Relaxed structures: P21/m Nb2Se3(10-1) on Pnma Co2Si(100)

3 cells of Nb2Se3(10-1) on 4 of Co2Si(100), with [010] along [021]; the film is strained by +2.6% and −3.5% in the plane and +0.4% along its normal. The learned potential PET-MAD placed the film on the substrate, for up to three pairs of terminations. DFT then relaxed up to 6 Å on each side of the interface, with the rest of the substrate held and the rest of the film rigid, and the same atoms of each slab alone.

The interface (80 Co, 24 Nb, 36 Se and 40 Si atoms), relaxed in r2SCAN+rVV10:
180
Lattice="7.3186 6.9824 0 -7.3186 6.9824 0 0 0 35.84" pbc="T T F"
Co -6.405 7.46 6.97
Co -2.746 7.46 6.97
Co 0.914 7.46 6.97
Co 4.573 7.46 6.97
Si -2.743 2.716 7.097
Si 0.916 2.716 7.097
Si -2.743 9.698 7.097
Si 0.916 9.698 7.097
Si -4.576 6.288 7.557
Si -0.916 6.288 7.557
Si 2.743 6.288 7.557
Si 6.402 6.288 7.557
Co -0.913 3.939 7.705
Co 2.746 3.938 7.705
Co -0.913 10.921 7.705
Co 2.746 10.921 7.705
Co -0.915 1.61 8.207
Co -4.575 8.593 8.207
Co -0.916 8.593 8.207
Co 2.744 8.593 8.207
Co -2.745 5.402 8.552
Co 0.914 5.402 8.552
Co 4.573 5.402 8.552
Co 0.914 12.384 8.552
Co -2.745 3.042 9.319
Co 0.914 3.042 9.319
Si -6.403 7.686 9.312
Si -2.744 7.686 9.312
Si 0.915 7.686 9.312
Si 4.574 7.686 9.312
Co -2.745 10.024 9.319
Co 0.914 10.024 9.319
Si -0.914 4.23 9.918
Si 2.745 4.23 9.918
Si -0.914 11.212 9.918
Si 2.745 11.212 9.918
Co -4.575 6.541 9.957
Co -0.916 6.541 9.957
Co 2.743 6.541 9.957
Co 6.402 6.541 9.957
Co -0.915 1.945 10.628
Co -4.574 8.927 10.628
Co -0.915 8.927 10.628
Co 2.745 8.927 10.628
Co -2.745 5.035 10.988
Co 0.915 5.035 10.988
Co 4.574 5.035 10.988
Co 0.915 12.017 10.988
Co -6.404 7.429 11.607
Co -2.745 7.429 11.607
Co 0.914 7.428 11.607
Co 4.573 7.429 11.607
Si -2.744 2.755 11.757
Si 0.916 2.755 11.757
Si -2.744 9.737 11.757
Si 0.916 9.737 11.757
Si -4.574 6.244 12.239
Si -0.915 6.244 12.239
Si 2.744 6.244 12.239
Si 6.404 6.244 12.239
Co -0.915 3.944 12.366
Co 2.744 3.944 12.366
Co -0.915 10.926 12.366
Co 2.744 10.926 12.366
Co -0.915 1.514 13.013
Co -4.601 8.519 13.005
Co -0.898 8.524 12.996
Co 2.763 8.499 13.014
Co -2.745 5.408 13.382
Co 0.922 5.43 13.393
Co 4.582 5.441 13.399
Co 0.906 12.424 13.385
Co 0.906 3.04 14.005
Si -2.751 7.694 13.99
Co -2.763 10.009 14.037
Co 0.921 10.011 14.033
Co -2.727 3.023 14.053
Si -6.415 7.721 14.146
Si 0.925 7.714 14.1
Si 4.593 7.707 14.16
Si -0.934 11.192 14.643
Si -0.91 4.217 14.682
Si 2.742 4.218 14.655
Co -4.575 6.527 14.674
Co -0.92 6.532 14.655
Co 2.749 6.516 14.728
Si 2.761 11.185 14.659
Co 6.414 6.509 14.787
Co -0.842 1.972 15.443
Co 2.767 8.909 15.439
Co -4.632 8.997 15.422
Co -0.931 8.958 15.407
Co 0.944 4.952 15.822
Co 4.558 5.004 15.817
Co -2.742 5.063 15.826
Co 0.908 11.942 15.762
Co -2.758 7.532 16.177
Co 0.862 7.415 16.303
Co -6.349 7.37 16.366
Co 4.594 7.452 16.392
Si -2.669 2.695 16.623
Si 0.898 9.7 16.605
Si -2.806 9.756 16.642
Si 0.975 2.639 16.893
Si -4.573 6.093 16.869
Si -0.98 6.208 16.858
Si 2.718 6.203 16.965
Si 6.462 6.24 17.085
Co 2.785 10.8 17.113
Co -0.882 3.921 17.165
Co -0.956 10.865 17.184
Co 2.762 3.953 17.416
Co -0.788 1.46 17.798
Co -4.489 8.328 17.759
Co -1.049 8.33 17.81
Co 2.502 8.36 17.849
Co 4.594 5.572 18.115
Co 0.934 12.199 18.121
Co 0.802 5.613 18.185
Co -2.832 6.364 18.251
Se 0.79 7.625 19.244
Se 3.163 10.053 19.312
Se -1.474 4.943 19.404
Se -2.79 8.433 19.437
Se -0.41 10.812 19.431
Se -5.164 6.347 19.589
Se 1.813 4.299 19.799
Se -0.886 1.976 19.967
Nb 6.679 6.395 19.974
Se 4.129 6.71 20.031
Nb 1.652 1.802 20.096
Nb -2.95 11.067 20.106
Nb -0.612 8.77 21.035
Nb -2.955 6.368 21.086
Nb 1.734 11.15 21.064
Nb 0.133 5.962 21.192
Nb 2.41 8.276 21.193
Nb -2.57 3.51 21.263
Nb -0.069 1.369 22.327
Nb 2.365 3.661 22.31
Nb 4.709 5.866 22.357
Se -4.84 8.09 22.449
Se -0.02 12.766 22.44
Se -2.383 10.336 22.532
Se -3.952 4.886 22.892
Se -1.367 7.162 22.858
Se 0.963 9.543 22.871
Se -0.279 3.911 22.992
Se 2.127 6.239 23.008
Se 4.576 8.511 23.027
Se 0.021 1.208 25.259
Se 2.461 3.536 25.259
Se 4.9 5.863 25.259
Se -3.714 7.254 25.416
Se -1.274 9.581 25.416
Se 1.165 11.909 25.416
Se -2.765 4.032 25.642
Se -0.326 6.359 25.642
Se 2.114 8.687 25.642
Nb -0.203 3.806 25.906
Nb 2.237 6.133 25.906
Nb 4.676 8.46 25.906
Nb -5.163 8.496 27.075
Nb -2.724 10.823 27.075
Nb -0.284 13.151 27.075
Nb -4.535 5.69 27.236
Nb -2.096 8.017 27.236
Nb 0.344 10.344 27.236
Nb -2.167 3.37 27.971
Nb 0.273 5.697 27.971
Nb 2.712 8.025 27.971
Se 0.354 3.186 28.413
Se 2.794 5.513 28.413
Se 5.233 7.841 28.413
Se -2.289 5.861 28.814
Se 0.151 8.189 28.814
Se 2.59 10.516 28.814
Se -5.976 6.915 28.939
Se -3.537 9.242 28.939
Se -1.097 11.57 28.939

The strained slab of P21/m Nb2Se3(10-1) alone (24 Nb and 36 Se atoms), relaxed in r2SCAN+rVV10:
60
Lattice="7.3186 6.9824 0 -7.3186 6.9824 0 0 0 23.04" pbc="T T F"
Se 0.719 7.528 6.683
Se 3.087 9.784 6.653
Se -5.348 6.205 6.773
Se -2.9 8.519 6.82
Se -0.449 10.862 6.752
Se -1.675 5.153 6.852
Se -0.683 1.889 7.224
Se 1.812 4.22 7.211
Se 4.212 6.537 7.225
Nb -5.449 8.686 7.665
Nb -2.97 11.001 7.661
Nb -0.578 13.339 7.667
Nb -3.232 6.378 8.427
Nb -0.596 8.813 8.446
Nb 1.763 11.094 8.398
Nb -2.635 3.434 8.499
Nb 0.183 5.952 8.595
Nb 2.374 8.136 8.599
Nb -0.114 1.258 9.727
Nb 2.34 3.579 9.722
Nb 4.795 5.907 9.717
Se -4.871 8.017 10.034
Se -2.407 10.341 10.031
Se 0.025 12.677 10.031
Se -3.92 4.778 10.239
Se -1.443 7.109 10.155
Se 1.001 9.493 10.265
Se -0.289 3.838 10.351
Se 2.149 6.175 10.4
Se 4.554 8.512 10.368
Se 0.025 1.179 12.681
Se 2.464 3.506 12.681
Se 4.904 5.834 12.681
Se -3.71 7.224 12.838
Se -1.27 9.552 12.838
Se 1.169 11.879 12.838
Se -2.761 4.003 13.064
Se -0.322 6.33 13.064
Se 2.118 8.657 13.064
Nb -0.199 3.776 13.328
Nb 2.24 6.103 13.328
Nb 4.68 8.431 13.328
Nb -5.159 8.466 14.497
Nb -2.72 10.794 14.497
Nb -0.28 13.121 14.497
Nb -4.532 5.66 14.658
Nb -2.092 7.988 14.658
Nb 0.348 10.315 14.658
Nb -2.163 3.34 15.393
Nb 0.277 5.668 15.393
Nb 2.716 7.995 15.393
Se 0.358 3.157 15.835
Se 2.798 5.484 15.835
Se 5.237 7.811 15.835
Se -2.285 5.832 16.236
Se 0.154 8.159 16.236
Se 2.594 10.487 16.236
Se -5.972 6.885 16.361
Se -3.533 9.213 16.361
Se -1.093 11.54 16.361

The interface (80 Co, 24 Nb, 36 Se and 40 Si atoms), relaxed in r2SCAN+rVV10:
180
Lattice="7.3186 6.9824 0 -7.3186 6.9824 0 0 0 35.84" pbc="T T F"
Co -2.742 5.004 6.78
Co 0.917 5.004 6.78
Co 4.577 5.004 6.78
Co 0.917 11.986 6.78
Si -2.744 2.738 7.358
Si 0.915 2.738 7.358
Co -6.402 7.441 7.352
Co -2.743 7.441 7.352
Co 0.916 7.441 7.352
Co 4.575 7.441 7.352
Si -2.744 9.72 7.358
Si 0.916 9.72 7.358
Si -4.572 6.22 7.693
Si -0.913 6.22 7.693
Si 2.746 6.22 7.693
Si 6.405 6.22 7.693
Co -0.914 3.953 8.045
Co 2.745 3.953 8.045
Co -0.914 10.935 8.045
Co 2.745 10.935 8.045
Co -0.914 1.607 8.527
Co -4.573 8.589 8.527
Co -0.914 8.589 8.527
Co 2.745 8.589 8.527
Co -2.744 5.461 8.992
Co 0.916 5.461 8.992
Co 4.575 5.461 8.992
Co 0.915 12.443 8.992
Co -2.745 3.063 9.646
Co 0.914 3.063 9.646
Co -2.745 10.045 9.646
Co 0.914 10.045 9.646
Si -6.402 7.739 9.704
Si -2.743 7.739 9.704
Si 0.916 7.739 9.704
Si 4.575 7.739 9.704
Si -0.914 4.227 10.282
Si 2.745 4.227 10.282
Co -4.574 6.537 10.312
Co -0.915 6.537 10.312
Co 2.744 6.537 10.312
Co 6.404 6.537 10.312
Si -0.914 11.209 10.282
Si 2.745 11.209 10.282
Co -0.915 1.944 10.97
Co -4.575 8.927 10.97
Co -0.915 8.927 10.97
Co 2.744 8.927 10.97
Co -2.744 5.034 11.365
Co 0.915 5.034 11.365
Co 4.574 5.034 11.365
Co 0.915 12.017 11.365
Co -6.404 7.435 11.978
Co -2.744 7.435 11.978
Co 0.915 7.435 11.978
Co 4.574 7.435 11.978
Si -2.744 2.753 12.105
Si 0.915 2.753 12.105
Si -2.744 9.735 12.105
Si 0.915 9.735 12.105
Si -4.574 6.244 12.597
Si -0.915 6.244 12.597
Si 2.744 6.244 12.597
Si 6.404 6.244 12.597
Co -0.912 3.938 12.744
Co 2.746 3.946 12.743
Co -0.916 10.933 12.744
Co 2.742 10.929 12.743
Co -4.579 8.517 13.345
Co 2.752 8.524 13.348
Co -0.914 1.526 13.361
Co -0.913 8.53 13.355
Co 0.921 5.439 13.743
Co -2.748 5.441 13.75
Co 4.576 5.446 13.759
Co 0.917 12.434 13.764
Co -2.747 3.037 14.394
Co 0.925 3.033 14.402
Si -2.747 7.726 14.424
Si 0.914 7.735 14.435
Co -2.743 10.028 14.38
Co 0.905 10.035 14.39
Si -6.394 7.725 14.476
Si 4.579 7.733 14.495
Si -0.911 4.213 15.016
Si 2.752 4.223 15.043
Co -0.908 6.544 15.04
Co 2.746 6.548 15.036
Si -0.921 11.206 15.046
Si 2.739 11.209 15.031
Co -4.567 6.533 15.089
Co 6.405 6.529 15.08
Co -0.903 1.91 15.797
Co -4.53 8.956 15.76
Co -0.931 8.992 15.799
Co 2.703 8.951 15.758
Co 0.907 5.061 16.139
Co -2.733 5.047 16.161
Co 4.582 5.032 16.194
Co 0.899 12.017 16.209
Co -2.693 7.419 16.609
Co 0.897 7.432 16.631
Co -6.379 7.419 16.686
Co 4.579 7.43 16.728
Si -2.791 2.769 16.871
Si 0.976 2.669 16.983
Si 0.866 9.762 16.989
Si -2.727 9.674 17.122
Si 2.703 6.215 17.241
Si -0.899 6.041 17.258
Si -0.9 13.077 17.28
Co -0.886 3.767 17.434
Si -4.524 6.234 17.357
Co 2.714 3.95 17.495
Co 2.721 10.928 17.535
Co -0.955 10.862 17.798
Co -0.932 8.222 18.104
Co -4.44 8.417 18.09
Co 2.687 8.416 18.122
Co -0.858 1.108 18.403
Se 4.4 7.629 19.457
Se -0.586 3.195 19.588
Se 0.872 8.537 19.644
Se -4.072 4.035 19.719
Se 2.068 5.186 19.71
Se -1.647 6.451 19.727
Se -6.845 6.787 19.977
Se -1.907 11.478 19.964
Se -4.561 9.175 20.198
Nb -4.297 6.594 20.311
Nb -2.031 8.963 20.295
Nb 0.669 11.212 20.275
Nb 3.016 8.888 21.227
Nb 0.579 6.525 21.321
Nb -1.263 1.367 21.435
Nb -1.975 4.281 21.359
Nb 3.799 6.111 21.403
Nb 0.999 3.654 21.5
Nb -1.294 10.787 22.42
Nb -6.252 6.091 22.488
Nb -3.832 8.413 22.532
Se -1.252 8.244 22.658
Se 1.23 10.522 22.685
Se -3.691 5.888 22.751
Se -2.724 2.64 23.092
Se 2.234 7.295 23.057
Se 0.843 1.68 23.25
Se 3.353 4.017 23.185
Se -0.341 5.038 23.155
Se 5.787 6.354 23.206
Se -6.11 5.996 25.474
Se -3.671 8.323 25.474
Se -1.231 10.651 25.474
Se -2.526 5.059 25.63
Se -0.087 7.387 25.63
Se 2.353 9.714 25.63
Se -1.578 1.837 25.856
Se 0.862 4.165 25.856
Se 3.301 6.492 25.856
Nb 0.984 1.611 26.12
Nb 3.424 3.938 26.12
Nb 5.863 6.266 26.12
Nb -3.976 6.301 27.289
Nb -1.536 8.629 27.289
Nb 0.903 10.956 27.289
Nb -3.348 3.495 27.451
Nb -0.908 5.822 27.451
Nb 1.531 8.15 27.451
Nb -0.979 1.175 28.185
Nb 1.46 3.503 28.185
Nb 3.9 5.83 28.185
Se -5.777 7.974 28.628
Se -3.337 10.301 28.628
Se -0.898 12.629 28.628
Se -1.102 3.666 29.029
Se 1.338 5.994 29.029
Se 3.777 8.321 29.029
Se -4.789 4.72 29.153
Se -2.349 7.048 29.153
Se 0.09 9.375 29.153

The interface (80 Co, 24 Nb, 36 Se and 40 Si atoms), relaxed in r2SCAN+rVV10:
180
Lattice="7.3186 6.9824 0 -7.3186 6.9824 0 0 0 35.84" pbc="T T F"
Co -0.908 1.783 6.66
Co -4.568 8.766 6.66
Co -0.908 8.765 6.66
Co 2.751 8.766 6.66
Co -2.738 5.115 6.981
Co 0.921 5.115 6.981
Co 4.58 5.115 6.981
Co 0.921 12.098 6.981
Si -2.74 2.857 7.514
Si 0.919 2.857 7.514
Si -2.74 9.839 7.514
Si 0.919 9.839 7.514
Co -6.402 7.501 7.733
Co -2.743 7.501 7.733
Co 0.916 7.501 7.733
Co 4.576 7.501 7.733
Si -4.572 6.232 7.853
Si -0.913 6.232 7.853
Si 2.746 6.232 7.853
Si 6.406 6.232 7.853
Co -0.912 3.977 8.272
Co 2.748 3.977 8.272
Co -0.912 10.959 8.272
Co 2.748 10.959 8.272
Co -0.913 1.551 8.94
Co -4.573 8.533 8.94
Co -0.913 8.533 8.94
Co 2.746 8.533 8.94
Co -2.747 5.492 9.264
Co 0.912 5.492 9.264
Co 4.571 5.492 9.264
Co 0.912 12.474 9.264
Co -2.745 3.064 9.876
Co 0.914 3.064 9.876
Co -2.745 10.046 9.876
Co 0.914 10.046 9.876
Si -6.403 7.742 10.077
Si -2.744 7.742 10.077
Si 0.916 7.742 10.077
Si 4.575 7.742 10.077
Si -0.915 4.223 10.537
Si 2.745 4.223 10.537
Si -0.915 11.206 10.537
Si 2.745 11.206 10.537
Co -4.575 6.527 10.642
Co -0.916 6.527 10.642
Co 2.743 6.527 10.642
Co 6.402 6.527 10.642
Co -0.916 1.975 11.3
Co -4.575 8.957 11.3
Co -0.916 8.957 11.3
Co 2.744 8.957 11.3
Co -2.746 5.023 11.656
Co 0.913 5.023 11.656
Co 4.572 5.023 11.656
Co 0.913 12.005 11.656
Co -6.404 7.435 12.298
Co -2.744 7.435 12.298
Co 0.915 7.435 12.298
Co 4.574 7.435 12.298
Si -2.744 2.753 12.425
Si 0.915 2.753 12.425
Si -2.744 9.735 12.425
Si 0.915 9.735 12.425
Si -4.575 6.248 12.904
Si -0.914 6.247 12.896
Si 2.746 6.248 12.896
Si 6.403 6.246 12.904
Co 2.743 3.948 13.047
Co -0.918 3.951 13.049
Co -0.913 10.933 13.059
Co 2.744 10.934 13.055
Co -0.934 1.531 13.685
Co -4.574 8.519 13.679
Co -0.898 8.517 13.686
Co 2.744 8.513 13.692
Co -2.747 5.453 14.043
Co 0.918 5.461 14.047
Co 4.572 5.456 14.051
Co 0.92 12.432 14.053
Co -2.76 3.047 14.701
Co 0.902 3.047 14.694
Co -2.734 10.02 14.703
Co 0.927 10.03 14.708
Si -6.404 7.719 14.761
Si -2.746 7.727 14.768
Si 0.918 7.759 14.903
Si 4.574 7.757 14.908
Si -0.93 4.198 15.341
Si 2.738 4.212 15.318
Co -0.909 6.542 15.338
Co 2.749 6.546 15.342
Co -4.566 6.518 15.396
Co 6.399 6.524 15.369
Si -0.897 11.174 15.364
Si 2.748 11.178 15.36
Co -0.924 1.95 16.113
Co -4.587 8.92 16.116
Co -0.895 8.934 16.133
Co 2.721 8.93 16.146
Co 4.596 5.024 16.438
Co 0.863 5.066 16.43
Co -2.734 5.045 16.456
Co 0.938 12.019 16.481
Co -6.416 7.413 16.948
Co -2.73 7.431 16.972
Si -2.77 2.765 17.133
Si 0.885 2.794 17.119
Si -2.754 9.763 17.147
Co 4.605 7.321 17.225
Co 0.919 7.384 17.244
Si 0.914 9.781 17.26
Si -0.942 6.114 17.512
Si 2.737 6.098 17.476
Si -0.861 13.01 17.537
Si -4.559 6.175 17.622
Co 2.699 3.909 17.71
Co -0.971 3.825 17.946
Co 2.732 10.926 17.901
Co -0.933 10.804 17.952
Se 4.582 7.037 19.643
Se 1.031 7.842 19.605
Se -0.292 2.305 19.718
Se 2.256 4.461 19.859
Se -1.369 5.501 19.88
Se 3.495 10.199 19.888
Se -1.72 10.738 20.119
Se -4.133 8.286 20.16
Se 0.682 13.011 20.201
Nb 0.909 10.463 20.291
Nb -4.134 5.706 20.44
Nb -1.565 8.198 20.41
Nb 0.908 5.949 21.389
Nb 3.091 8.117 21.379
Nb -1.709 3.411 21.533
Nb 3.97 5.355 21.541
Nb 1.323 2.8 21.596
Nb 6.273 7.602 21.566
Nb -1.133 9.967 22.532
Nb -3.488 7.65 22.574
Nb 1.365 12.302 22.594
Se -0.946 7.445 22.797
Se 1.419 9.761 22.775
Se -3.419 5.112 22.859
Se 0.024 4.256 23.18
Se 2.493 6.506 23.249
Se 4.814 8.802 23.261
Se -3.715 10.212 23.299
Se -1.273 12.543 23.317
Se -6.142 7.857 23.363
Se -3.392 7.54 25.6
Se -0.952 9.868 25.6
Se 1.487 12.195 25.6
Se -2.248 4.276 25.756
Se 0.192 6.603 25.756
Se 2.632 8.931 25.756
Se 1.141 3.382 25.982
Se 3.58 5.709 25.982
Se 6.02 8.037 25.982
Nb -6.055 7.81 26.246
Nb -3.616 10.138 26.246
Nb -1.176 12.465 26.246
Nb -3.697 5.518 27.415
Nb -1.257 7.846 27.415
Nb 1.182 10.173 27.415
Nb -0.63 5.039 27.577
Nb 1.81 7.367 27.577
Nb 4.25 9.694 27.577
Nb 1.739 2.719 28.311
Nb 4.179 5.047 28.311
Nb 6.618 7.374 28.311
Se -5.498 7.191 28.754
Se -3.058 9.518 28.754
Se -0.619 11.846 28.754
Se -0.823 2.883 29.155
Se 1.617 5.211 29.155
Se 4.056 7.538 29.155
Se -2.07 6.264 29.279
Se 0.369 8.592 29.279
Se 2.809 10.919 29.279
